Relaxed structures: Fm-3m Pb(110) on R-3m LiPb(01-12)

2 cells of Pb(110) on 2 of LiPb(01-12), with [1-12] along [2-201]; the film is strained by +0.3% and +0.2% in the plane and −0.2% along its normal. The learned potential PET-MAD placed the film on the substrate, for up to three pairs of terminations. DFT then relaxed up to 6 Å on each side of the interface, with the rest of the substrate held and the rest of the film rigid, and the same atoms of each slab alone.

The interface (Li10Pb24), relaxed in r2SCAN+rVV10:
34
Lattice="3.5212 4.9729 0 -3.5212 4.9729 0 0 0 35.84" pbc="T T F"
Pb -1.748 2.499 6.655
Li -3.505 4.984 6.653
Li 0.016 4.984 6.653
Pb -1.748 7.472 6.655
Pb -1.744 4.986 9.099
Pb 1.777 4.987 9.099
Li 0.019 2.501 9.183
Li 0.019 7.474 9.183
Pb -1.742 2.486 11.627
Li -3.502 4.973 11.627
Li 0.019 4.973 11.627
Pb -1.742 7.459 11.627
Pb -1.74 4.996 14.058
Pb 1.779 4.998 14.056
Li 0.018 7.487 14.121
Li 0.021 2.508 14.155
Li 0.02 0.031 16.418
Li 0.023 4.916 16.422
Pb -1.696 7.446 16.679
Pb 1.732 7.447 16.681
Pb -1.726 4.969 18.937
Pb 1.797 4.968 18.938
Pb 0.051 2.477 20.545
Pb 0.052 7.449 20.54
Pb -1.708 4.964 22.299
Pb 1.813 4.963 22.299
Pb 0.063 2.475 24.038
Pb 0.063 7.448 24.038
Pb -1.693 4.962 25.765
Pb 1.828 4.962 25.765
Pb 0.055 2.47 27.594
Pb 0.055 7.443 27.594
Pb -1.701 4.959 29.067
Pb 1.82 4.959 29.067

The strained slab of Fm-3m Pb(110) alone (Pb14), relaxed in r2SCAN+rVV10:
14
Lattice="3.5212 4.9729 0 -3.5212 4.9729 0 0 0 24" pbc="T T F"
Pb -1.675 4.956 7.021
Pb 1.846 4.956 7.021
Pb 0.086 2.468 8.452
Pb 0.086 7.441 8.452
Pb -1.67 4.956 10.28
Pb 1.852 4.956 10.28
Pb 0.09 2.469 12.019
Pb 0.09 7.442 12.019
Pb -1.667 4.957 13.746
Pb 1.855 4.957 13.746
Pb 0.081 2.465 15.575
Pb 0.081 7.438 15.575
Pb -1.675 4.954 17.049
Pb 1.846 4.954 17.049
